Relaxed point defects in ZrTiN4Zn2 (P1)

Each is one defect in a periodic cell, named by the atoms that it adds and removes. Nearby atoms may have rearranged, and its site needn't be the most stable one. Unless it was free, the lattice is the bulk crystal's, which may come from another functional.

Ti in place of one N atom (N31Ti9Zn16Zr8, charge +2, atomic moments summing to 0.7 μB), loosely relaxed in r2SCAN:
64
Lattice="-5.4762 -6.3148 5.2113 5.4861 6.3533 5.2684 -5.5583 6.3775 -5.2217" pbc="T T T"
Zn -3.652 3.195 -2.326
Zn -6.57 4.792 -2.293
Zn -4.163 6.413 -2.258
N -1.877 3.088 -1.256
N -7.39 3.153 -1.325
N -4.648 4.767 -1.275
N -1.938 9.611 -1.239
Ti -8.339 1.803 -0.094
Zr -5.556 3.205 -0.016
Ti -2.689 1.614 0.064
Zr -0.007 3.19 0.136
Ti -2.837 4.716 0.061
Ti -2.848 8.133 0.058
Zr -0.033 9.585 0.129
N -3.583 0.02 0.926
N -1.06 4.825 0.925
N -3.582 6.385 0.873
N -1.087 7.941 0.931
N -9.104 0.104 1.016
N -6.542 1.554 1.049
N -1.02 1.582 1.033
N -3.619 3.184 0.951
N -6.576 4.788 1.007
N -1.058 11.178 1.058
Ti -7.38 0.044 1.914
Zn -1.012 4.781 2.849
Zn -3.651 6.389 2.837
Zn -3.615 -3.137 2.868
Zn -3.623 0.053 2.863
Zn 1.853 3.209 2.913
Zn -3.669 3.252 2.89
Zn -6.496 4.855 2.927
Zn 1.906 6.384 2.88
Zn -1.045 7.928 2.857
Zn -6.233 -1.899 2.978
Zn -1.04 1.598 2.954
Zn -6.274 2 2.976
N -4.512 -4.717 3.901
N -4.494 -1.564 3.931
N -4.528 1.675 3.924
N -1.898 3.193 3.946
N -4.613 4.824 3.905
N 0.9 4.797 3.875
N -1.901 6.333 3.907
N 0.876 7.975 3.88
N -1.855 -0.02 3.968
N 0.87 1.653 3.962
N 3.634 6.349 3.978
Zr 0.08 6.396 5.036
Ti -2.77 4.822 5.127
Zr -5.459 0.083 5.181
Zr -0.045 3.259 5.244
Zr -5.479 6.424 5.227
Ti -2.744 -1.439 5.263
Ti -2.762 1.735 5.303
Ti 2.804 4.857 5.32
Zr -0.02 0.047 5.356
N -3.543 -3.142 6.182
N -3.606 0.064 6.165
N 1.907 3.233 6.203
N -3.585 3.25 6.215
N -1.035 1.662 6.259
N -0.991 4.889 6.334
Zn -0.934 1.596 8.174

Ti in place of one N atom (N31Ti9Zn16Zr8, charge +4, atomic moments summing to 0.8 μB), loosely relaxed in r2SCAN:
64
Lattice="-5.4762 -6.3148 5.2113 5.4861 6.3533 5.2684 -5.5583 6.3775 -5.2217" pbc="T T T"
Zn -3.601 3.126 -2.309
Zn -6.497 4.809 -2.306
Ti -3.467 6.146 -2.195
N -4.321 7.706 -1.366
N -4.551 1.605 -1.295
N -7.366 3.185 -1.251
N -1.849 3.16 -1.273
N -4.537 4.778 -1.318
N -1.834 9.51 -1.245
Zr -5.453 0.034 0.005
Ti -8.107 1.624 -0.049
Zr -5.473 3.174 0.024
Ti -2.686 1.576 0.087
Zr -5.502 6.385 0.084
Ti -2.722 4.635 0.183
Ti -2.766 8.099 0.158
N -3.514 6.36 0.901
N -3.523 0.02 0.991
N -6.51 1.604 1.013
N -0.896 1.581 1.049
N -3.568 3.095 1.028
N -0.978 4.744 0.984
N -6.51 4.776 1.013
N -1.017 7.926 1.012
N -1.021 11.142 1.048
N -9.121 0.058 1.087
Zn 0.886 1.735 1.978
Zn -3.58 -3.174 2.881
Zn -6.455 -1.395 2.946
Zn -3.686 -0.002 2.931
Zn -1.511 1.562 2.872
Zn 2.164 3.648 2.886
Zn -6.379 4.785 2.929
Zn -0.969 4.798 2.908
Zn -3.593 6.402 2.858
Zn -0.949 7.964 2.929
Zn -6.507 1.493 2.976
Zn -3.711 3.206 2.963
Zn 1.877 6.414 2.973
N -4.551 -1.545 3.886
N -4.529 4.813 3.939
N 0.91 4.793 3.94
N -1.825 -0.045 3.988
N -4.561 1.603 3.964
N -1.855 3.205 3.985
N 3.662 6.314 3.997
N -1.877 6.404 4.017
Zr -5.461 -3.095 5.038
Zr -5.487 6.378 5.132
Zr -0.003 3.247 5.239
Ti -2.64 -1.58 5.286
Zr -5.36 0.038 5.334
Zr -5.491 3.206 5.262
Ti -2.719 4.758 5.308
Ti -2.701 1.633 5.386
Ti 2.85 4.837 5.393
N -3.566 -3.157 6.215
N -3.513 0.012 6.243
N -0.947 1.606 6.22
N -3.55 3.209 6.232
N 1.936 3.193 6.214
N -0.995 4.754 6.263
Zn -0.939 1.61 8.135
N 0.967 1.594 9.119

Ti in place of one N atom (N31Ti9Zn16Zr8, charge +6, atomic moments summing to 0.5 μB), loosely relaxed in r2SCAN:
64
Lattice="-5.4762 -6.3148 5.2113 5.4861 6.3533 5.2684 -5.5583 6.3775 -5.2217" pbc="T T T"
Zn -3.631 3.212 -2.35
Zn -6.612 4.822 -2.291
Zn -4.344 6.419 -2.348
N -7.4 3.185 -1.294
N -4.607 4.787 -1.269
N -1.886 3.163 -1.248
N -1.924 9.575 -1.229
Ti -8.381 1.85 -0.155
Zr -5.53 3.214 -0.086
Ti -2.704 1.577 0.095
Zr -0.035 3.232 0.137
Ti -2.842 4.669 0.1
Ti -2.842 8.143 0.123
Zr -0.052 9.563 0.168
N -3.59 0.023 0.933
N -1.075 4.837 0.926
N -3.556 6.396 0.872
N -1.085 7.93 0.944
N -9.052 0.079 1.045
N -1.013 1.573 1.037
N -3.637 3.185 0.974
N -6.559 4.771 1.035
N -6.567 1.51 1.061
N -1.063 11.185 1.068
Ti -7.396 0.038 1.892
Zn -6.161 -2.076 2.829
Zn -0.974 4.831 2.826
Zn -3.612 6.425 2.827
Zn -3.619 -3.096 2.885
Zn -3.653 0.04 2.88
Zn -6.199 2.169 2.865
Zn -3.668 3.178 2.894
Zn 1.889 3.207 2.898
Zn 1.915 6.384 2.902
Zn -1.043 7.926 2.857
Zn -1.097 1.581 2.955
Zn -6.512 4.873 2.953
N -4.494 -4.72 3.931
N -4.582 -1.536 3.901
N -4.591 1.647 3.914
N 0.914 4.793 3.888
N -1.886 6.337 3.904
N 0.88 7.99 3.896
N -1.861 -0.009 4.006
N 0.896 1.652 3.967
N -1.899 3.23 3.958
N -4.557 4.831 3.955
N 3.654 6.363 4.005
Ti -2.828 4.715 4.98
Zr 0.071 6.391 4.997
Zr -5.395 0.068 5.221
Zr 0.005 3.224 5.172
Ti -2.672 -1.474 5.3
Zr 0.022 0.041 5.392
Ti -2.72 1.691 5.366
Ti 2.792 4.854 5.353
N -3.55 -3.151 6.165
N -3.592 0.059 6.196
N 1.89 3.23 6.228
N -3.57 3.255 6.184
N -1.008 1.683 6.278
N -1.069 4.939 6.312
Zn -0.955 1.6 8.193
Zr 0.022 0.056 10.454

Ti in place of one N atom (N31Ti9Zn16Zr8, charge -2, atomic moments summing to 2.5 μB), loosely relaxed in r2SCAN:
64
Lattice="-5.4762 -6.3148 5.2113 5.4861 6.3533 5.2684 -5.5583 6.3775 -5.2217" pbc="T T T"
Zn -3.676 3.214 -2.321
Zn -6.547 4.812 -2.278
Zn -4.019 6.434 -2.125
N -1.888 3.013 -1.281
N -7.375 3.168 -1.349
N -4.689 4.763 -1.273
N -1.941 9.676 -1.239
Ti -8.264 1.649 -0.083
Zr -10.922 0.087 -0.001
Ti -2.693 1.693 0.047
Zr -5.6 3.199 0.006
Ti -2.836 4.774 -0.019
Ti -2.831 8.089 0.001
Zr 0.041 3.169 0.116
Zr -0.013 9.589 0.116
N -3.579 0.021 0.921
N -3.629 3.174 0.937
N -1.065 4.821 0.9
N -3.611 6.396 0.881
N -1.086 7.931 0.912
N -1.006 1.599 1.03
N -6.579 4.797 1.014
N -9.134 0.059 1.11
N -6.491 1.558 1.087
N -1.047 11.166 1.069
Ti -7.369 0.033 1.971
Zn -3.582 -3.183 2.845
Zn -3.622 0.047 2.85
Zn -0.994 4.827 2.838
Zn -3.669 6.405 2.841
Zn -1.001 7.966 2.849
Zn -1.04 1.642 2.95
Zn 1.842 3.219 2.921
Zn -3.637 3.285 2.872
Zn -6.495 4.874 2.928
Zn 1.88 6.385 2.879
Zn -6.284 -1.867 3.034
Zn -6.314 1.945 3.046
N -4.442 -1.613 3.908
N -1.862 0.021 3.947
N -4.463 1.715 3.919
N -1.875 3.262 3.917
N -4.609 4.833 3.913
N 0.878 4.813 3.853
N -1.907 6.396 3.901
N 0.879 7.971 3.869
N 0.813 1.676 3.955
N 3.621 6.324 3.971
Zr -5.517 0.063 5.081
Zr 0.088 6.404 5.101
Zr -0.049 3.256 5.25
Ti -2.756 4.816 5.166
Ti -2.794 -1.502 5.261
Zr -0.064 0.055 5.337
Ti -2.815 1.661 5.272
Ti 2.834 4.846 5.315
N -3.562 -3.124 6.203
N -3.636 0.05 6.155
N -3.615 3.217 6.233
N 1.901 3.25 6.172
N -1.042 1.653 6.254
N -0.988 4.871 6.346
Zn -0.953 1.544 8.166
N 0.94 1.626 9.139

Ti in place of one N atom (N31Ti9Zn16Zr8, charge -4, atomic moments summing to 0.8 μB), loosely relaxed in r2SCAN:
64
Lattice="-5.4762 -6.3148 5.2113 5.4861 6.3533 5.2684 -5.5583 6.3775 -5.2217" pbc="T T T"
Zn -3.671 3.217 -2.316
Zn -6.517 4.806 -2.282
Zn -3.995 6.455 -2.123
N -7.362 3.175 -1.363
N -1.886 2.99 -1.284
N -4.649 4.767 -1.282
N -1.928 9.687 -1.238
Ti -8.226 1.558 -0.066
Zr -10.891 0.073 -0.015
Ti -2.704 1.686 0.041
Zr -5.615 3.166 -0.002
Ti -2.841 4.761 -0.026
Ti -2.834 8.1 0.025
Zr 0.059 3.156 0.11
Zr -0.019 9.622 0.105
N -3.589 0.023 0.934
N -3.628 3.169 0.944
N -1.06 4.804 0.908
N -3.611 6.402 0.874
N -1.072 7.941 0.912
N -1 1.599 1.029
N -6.579 4.811 1.01
N -9.151 0.052 1.132
N -6.462 1.601 1.128
N -1.051 11.17 1.071
Ti -7.34 0.022 1.968
Zn -3.565 -3.188 2.85
Zn -0.982 4.794 2.837
Zn -3.683 6.414 2.823
Zn -0.972 7.996 2.844
Zn -3.612 0.051 2.854
Zn -1.028 1.64 2.947
Zn 1.856 3.214 2.931
Zn -3.64 3.286 2.878
Zn -6.518 4.879 2.914
Zn 1.831 6.385 2.885
Zn -6.296 -1.872 3.076
Zn -6.34 1.937 3.073
N 0.879 4.804 3.838
N -1.909 6.4 3.847
N -4.425 -1.619 3.904
N -1.844 0.009 3.927
N -4.461 1.715 3.922
N -1.881 3.242 3.918
N -4.622 4.838 3.88
N 0.882 7.973 3.858
N 0.825 1.68 3.951
N 3.592 6.322 3.966
Zr -5.548 0.045 5.048
Zr -0.008 6.395 5.131
Ti -2.731 4.899 5.189
Ti -2.818 -1.506 5.273
Zr -0.075 0.052 5.309
Ti -2.838 1.7 5.284
Zr -0.052 3.297 5.251
Ti 2.821 4.9 5.299
N -3.564 -3.106 6.215
N -3.641 0.056 6.152
N -1.038 1.639 6.245
N -3.624 3.204 6.241
N 1.898 3.247 6.176
N -0.967 4.821 6.401
Zn -0.964 1.533 8.153
N 0.928 1.625 9.12

Ti in place of one Zn atom (N32Ti9Zn15Zr8, charge +2), loosely relaxed in r2SCAN:
64
Lattice="-5.4762 -6.3148 5.2113 5.4861 6.3533 5.2684 -5.5583 6.3775 -5.2217" pbc="T T T"
Zn -3.669 3.197 -2.355
Zn -6.547 4.802 -2.344
Zn -3.725 6.396 -2.34
N -1.854 6.43 -1.371
N -1.856 9.4 -1.382
N -7.407 3.186 -1.306
N -1.897 3.166 -1.293
N -4.601 4.814 -1.326
Zr -5.541 3.237 -0.07
Ti -8.312 1.761 0.03
Zr -5.515 6.421 -0.022
Ti -2.729 1.704 0.053
Ti -2.783 4.792 0.082
Zr 0.005 6.378 0.084
Ti -2.783 8.029 0.138
Zr -0.019 9.6 0.079
N -3.598 0.042 0.944
N -9.099 0.073 0.928
N -3.606 6.385 0.95
N -6.531 1.647 0.997
N -1.036 1.614 0.976
N -3.613 3.228 0.954
N -6.553 4.827 0.978
N -1.047 4.787 0.982
N -1.058 7.974 1.024
N -1.085 11.166 1.002
Zn -3.626 -3.127 2.86
Zn -6.455 -1.565 2.878
Zn -3.665 0.013 2.894
Ti -6.511 1.608 2.927
Zn -1.003 1.587 2.898
Zn 1.827 3.188 2.905
Zn -3.68 3.256 2.912
Zn -1.024 4.74 2.91
Zn -6.489 4.83 2.901
Zn -3.675 6.394 2.91
Zn 1.838 6.392 2.907
Zn -1.046 7.952 2.935
N -4.778 1.639 3.779
N -4.596 -1.534 3.897
N -1.882 -0.013 3.934
N 0.915 1.611 3.908
N -1.904 3.135 3.937
N -4.635 4.825 3.917
N 0.926 4.793 3.92
N -1.891 6.312 3.943
N 0.87 7.985 3.92
N 3.613 6.307 3.953
Zr -5.457 -6.276 5.186
Zr -5.476 -3.108 5.185
Zr 0.035 3.228 5.217
Zr -0.033 6.423 5.186
Ti -2.685 -1.449 5.275
Ti -2.646 1.726 5.321
Ti -2.727 4.914 5.309
Ti 2.734 4.948 5.314
N -3.566 -3.139 6.17
N -3.568 0.071 6.171
N -0.994 1.635 6.239
N -3.596 3.216 6.181
N 1.934 3.21 6.175
N -1.025 4.819 6.224
Zn -0.978 1.616 8.16
N 0.951 1.636 9.15

Ti in place of one Zn atom (N32Ti9Zn15Zr8, charge +1, atomic moments summing to 0.8 μB), loosely relaxed in r2SCAN:
64
Lattice="-5.4762 -6.3148 5.2113 5.4861 6.3533 5.2684 -5.5583 6.3775 -5.2217" pbc="T T T"
Zn -3.675 3.202 -2.359
Zn -6.545 4.818 -2.343
Zn -3.711 6.394 -2.335
N -1.849 6.431 -1.368
N -1.856 9.427 -1.379
N -7.404 3.211 -1.313
N -1.903 3.184 -1.295
N -4.603 4.812 -1.33
Zr -5.561 3.232 -0.067
Ti -8.316 1.725 0.019
Ti -2.746 1.688 0.047
Zr -5.526 6.409 -0.022
Ti -2.791 4.771 0.067
Zr -0.005 6.373 0.092
Ti -2.797 8.021 0.136
Zr -0.029 9.597 0.087
N -9.108 0.049 0.938
N -3.596 0.037 0.942
N -3.609 6.388 0.948
N -6.499 1.638 1.038
N -1.028 1.611 0.976
N -3.612 3.218 0.953
N -6.541 4.82 0.979
N -1.044 4.783 0.99
N -1.055 7.973 1.027
N -1.086 11.166 1.005
Zn -3.627 -3.124 2.864
Zn -6.455 -1.556 2.875
Zn -3.651 0.023 2.892
Ti -6.499 1.62 2.936
Zn -0.978 1.601 2.893
Zn -3.671 3.246 2.908
Zn 1.84 3.194 2.898
Zn -6.488 4.826 2.899
Zn -1.023 4.754 2.912
Zn -3.679 6.398 2.906
Zn 1.834 6.388 2.901
Zn -1.043 7.969 2.938
N -4.754 1.64 3.797
N -4.595 -1.526 3.893
N -1.872 0.014 3.928
N 0.938 1.615 3.918
N -1.892 3.144 3.933
N -4.627 4.818 3.914
N 0.922 4.795 3.915
N -1.895 6.336 3.948
N 3.61 6.312 3.95
N 0.878 7.981 3.923
Zr -5.458 -6.274 5.182
Zr -5.474 -3.112 5.192
Zr 0.025 3.238 5.219
Zr -0.046 6.415 5.194
Ti -2.71 -1.484 5.279
Ti -2.646 1.706 5.305
Ti -2.754 4.905 5.31
Ti 2.731 4.932 5.307
N -3.565 -3.117 6.168
N -3.571 0.069 6.167
N -0.993 1.632 6.236
N -3.596 3.211 6.177
N 1.931 3.208 6.178
N -1.02 4.815 6.225
Zn -0.983 1.625 8.155
N 0.927 1.636 9.129
